Relaxed surfaces of Fe2CoP4As2 (P-1)

Miller indices refer to the conventional cell with roughly a = 5.7 Å, b = 5.7 Å, c = 8.6 Å, alpha = 90.0°, beta = 119.8°, gamma = 90.0°. A slab's termination, or an adsorbate's site, needn't be the most stable one. Unless it was free, the lattice is the bulk crystal's, which may come from another functional.

A (001) slab (8 As, 4 Co, 8 Fe and 16 P atoms), relaxed in r2SCAN:
36
Lattice="5.708 0 0 0.0085 5.733 0 0 0 27.3994" pbc="T T F"
As 4.935 3.437 7.235
P 3.673 0.529 7.269
Co 5.613 1.321 7.722
Fe 2.904 4.326 7.694
As 2.084 2.171 7.794
P 0.825 5.053 7.924
P 4.942 2.09 9.643
P 3.61 4.978 9.614
Fe 2.84 2.815 10.003
Fe 0.017 5.72 9.982
P 2.118 0.745 10.432
P 0.755 3.615 10.377
P 4.951 0.727 11.977
As 3.604 3.615 12.025
Co 0.052 4.459 12.291
Fe 2.897 1.427 12.479
As 0.735 2.274 12.913
P 2.072 5.153 12.879
P 3.647 2.052 14.52
As 4.983 4.931 14.486
Fe 2.812 0.045 14.921
Co 5.666 2.746 15.109
P 0.759 0.745 15.422
As 2.114 3.59 15.374
P 3.592 0.727 16.967
P 4.963 3.591 17.022
Fe 5.701 1.485 17.417
Fe 2.878 4.39 17.396
P 2.108 2.227 17.786
P 0.776 5.116 17.757
P 4.893 2.152 19.476
As 3.635 5.034 19.606
Co 0.096 0.152 19.677
Fe 2.814 2.88 19.706
P 2.037 0.943 20.131
As 0.783 3.768 20.164

A (20-3) slab (20 As, 10 Co, 20 Fe and 40 P atoms), relaxed in r2SCAN:
90
Lattice="5.708 0 0 -0.0119 17.173 0 0 0 25.0629" pbc="T T F"
As 4.967 10.946 7.206
As 3.633 13.812 7.193
P 3.661 2.432 7.274
P 4.899 5.307 7.326
P 3.643 8.069 7.435
P 4.924 16.643 7.41
Co 5.599 1.526 7.73
Fe 2.961 4.455 7.704
As 2.092 0.771 7.846
As 0.795 3.641 7.755
Fe 5.642 7.268 7.823
Fe 2.897 10.099 7.776
Co 0.021 13.019 7.802
Fe 2.935 15.833 7.818
P 2.095 6.488 7.929
P 0.819 9.3 7.881
P 2.096 12.171 7.928
P 0.793 15.088 7.968
P 3.649 9.461 9.643
P 4.901 12.336 9.638
As 4.941 0.778 9.734
As 3.619 3.644 9.682
P 4.951 6.485 9.685
P 3.596 15.101 9.717
Fe 2.874 11.58 10.031
Fe 2.85 5.773 10.138
Co 5.688 8.665 10.083
Fe 2.81 0.023 10.185
Co 0.061 2.93 10.18
Fe -0.001 14.368 10.156
As 0.752 10.796 10.449
P 2.093 2.082 10.513
P 0.768 5.014 10.518
As 2.119 7.891 10.496
P 2.11 13.608 10.506
P 0.784 16.388 10.5
P 4.928 2.215 12.121
P 3.588 4.994 12.119
As 4.966 7.817 12.118
As 3.6 10.716 12.085
P 4.958 13.56 12.091
P 3.601 16.505 12.092
Fe 2.888 1.432 12.481
Fe 0.007 4.241 12.531
Fe 2.855 12.828 12.531
Co 5.656 15.682 12.501
Fe 2.834 7.051 12.582
Co 0.053 9.973 12.562
As 0.755 0.665 12.945
P 2.134 3.488 12.944
P 0.794 6.267 12.942
P 2.109 9.151 12.971
P 0.751 12.095 12.972
As 2.109 14.939 12.978
P 4.954 3.468 14.545
P 3.629 6.401 14.55
As 3.603 0.591 14.567
P 4.926 9.267 14.563
P 3.599 12.047 14.557
As 4.958 14.859 14.614
Fe 2.871 2.709 14.925
Co 5.661 5.553 14.883
Fe 2.911 8.459 14.878
Fe 0.002 11.288 14.907
Fe 2.835 14.075 15.032
Co 0.022 16.991 14.98
As 0.78 7.704 15.329
P 2.113 10.555 15.346
P 0.771 1.997 15.378
As 2.103 4.839 15.38
P 0.808 13.319 15.425
P 2.06 16.195 15.42
P 3.627 1.994 17.134
P 4.916 10.567 17.095
P 3.613 13.484 17.135
Fe 0.08 1.214 17.24
As 3.629 7.711 17.217
Fe 2.775 9.822 17.245
P 4.891 16.356 17.182
As 4.927 4.842 17.308
Co 0.123 6.956 17.333
Co 5.689 12.636 17.261
Fe 2.812 15.557 17.287
Fe 2.761 4.027 17.359
P 2.078 0.413 17.628
P 0.823 3.175 17.737
P 0.786 9.012 17.653
P 2.06 6.05 17.789
As 2.077 11.843 17.87
As 0.743 14.71 17.857

A (10-1) slab (16 As, 8 Co, 16 Fe and 32 P atoms), relaxed in r2SCAN:
72
Lattice="7.5545 0 0 0.0026 11.4161 0 0 0 25.3861" pbc="T T F"
As 5.719 2.193 7.01
Fe 0.406 2.719 7.306
As 6.346 7.849 7.495
P 7.422 0.674 7.819
P 7.382 4.63 7.947
Co 5.394 0.007 8.199
As 3.225 0.786 8.219
Co 5.527 5.734 8.22
As 3.365 6.497 8.202
P 4.72 3.638 8.647
P 4.828 9.331 8.728
Fe 2.735 2.85 9.107
Fe 2.736 8.552 9.054
P 0.511 7.836 9.172
P 0.642 2.218 9.383
P 2.078 4.955 9.444
P 2.005 10.621 9.468
Fe 7.525 5.686 9.848
Fe 7.504 0.021 9.89
P 5.424 0.777 10.212
P 5.44 6.499 10.21
P 6.951 9.295 10.512
P 6.937 3.606 10.595
Fe 4.873 2.83 10.794
Fe 4.862 8.545 10.82
P 2.741 7.767 11.021
P 2.753 2.051 11.058
Co 1.985 5.753 11.534
As 4.215 10.705 11.547
Co 1.981 0.032 11.556
As 4.223 4.996 11.551
P 7.512 0.747 12.022
P 7.515 6.451 12.001
As 1.582 9.313 12.338
As 1.599 3.614 12.358
Fe 7.001 2.853 12.72
Fe 6.994 8.555 12.666
As 4.857 2.095 13.048
As 4.841 7.794 13.028
P 6.479 4.957 13.385
P 6.483 10.66 13.364
As 2.225 0.703 13.839
As 2.217 6.412 13.835
Co 4.459 11.376 13.83
Co 4.455 5.655 13.852
P 3.687 9.357 14.328
P 3.699 3.641 14.365
Fe 1.578 2.863 14.566
Fe 1.567 8.578 14.592
P 7.058 7.802 14.792
P 7.043 2.113 14.874
P 1 4.909 15.176
P 1.015 10.631 15.174
Fe 6.47 5.722 15.538
Fe 6.49 11.387 15.496
P 4.435 0.787 15.919
P 4.361 6.453 15.942
P 5.798 9.19 16.003
P 5.929 3.572 16.214
Fe 3.704 2.856 16.332
Fe 3.705 8.558 16.279
P 1.612 2.077 16.658
P 1.72 7.77 16.739
As 3.075 4.911 17.184
Co 0.913 5.674 17.166
As 3.214 10.621 17.167
Co 1.046 11.401 17.187
P 6.613 6.778 17.439
P 6.572 10.734 17.567
As 0.094 3.559 17.891
Fe 6.034 8.689 18.08
As 0.721 9.215 18.376

A (10-2) slab (12 As, 6 Co, 12 Fe and 24 P atoms), relaxed in r2SCAN with the first 20 atoms held:
54
Lattice="5.708 0 0 -0.0102 10.3353 0 0 0 26.2998" pbc="T T F"
As 0.724 2.652 11.01
P 3.587 7.174 11.18
Fe -0.002 6.339 11.414
P 2.118 5.503 11.648
As 4.981 10.025 11.818
Fe 2.812 9.112 12.112
P 0.765 8.269 12.26
As 3.613 2.35 12.595
Co 0.051 1.583 13.024
P 2.067 0.674 13.095
P 4.959 5.145 13.183
Fe 2.857 4.34 13.469
P 0.755 3.535 13.755
P 3.646 8.007 13.843
Co 5.662 7.098 13.914
As 2.1 6.33 14.343
P 4.948 0.412 14.678
Fe 2.891 9.904 14.826
As 0.722 8.991 15.12
P 3.595 3.178 15.29
P 3.652 0.791 7.153
Fe 0.005 10.332 7.365
P 2.069 9.624 7.663
As 4.93 3.657 7.758
P 0.782 1.901 8.072
Fe 2.866 2.694 8.107
As 3.638 6.366 8.588
P 2.06 4.62 8.845
Co -0.004 5.482 8.896
P 4.979 9.133 9.041
Fe 2.858 8.333 9.357
P 0.763 7.48 9.543
Co 5.662 0.78 9.829
P 3.653 1.68 9.787
As 2.093 0.002 10.268
P 4.922 4.397 10.571
Fe 2.876 3.596 10.725
Fe 5.698 2.358 15.526
P 2.103 1.543 15.721
As 4.968 6.03 15.932
Fe 2.8 5.084 16.19
P 0.764 4.263 16.385
As 3.603 8.738 16.852
P 2.088 6.98 17.235
Co 0.051 7.908 17.238
Fe 2.779 0.427 17.401
P 4.928 1.183 17.357
P 0.791 9.908 17.626
Co 5.676 3.156 18.045
P 3.594 3.946 17.985
As 2.059 2.228 18.519
P 4.873 6.579 18.695
Fe 2.889 5.792 18.81
As 0.726 4.957 19.257
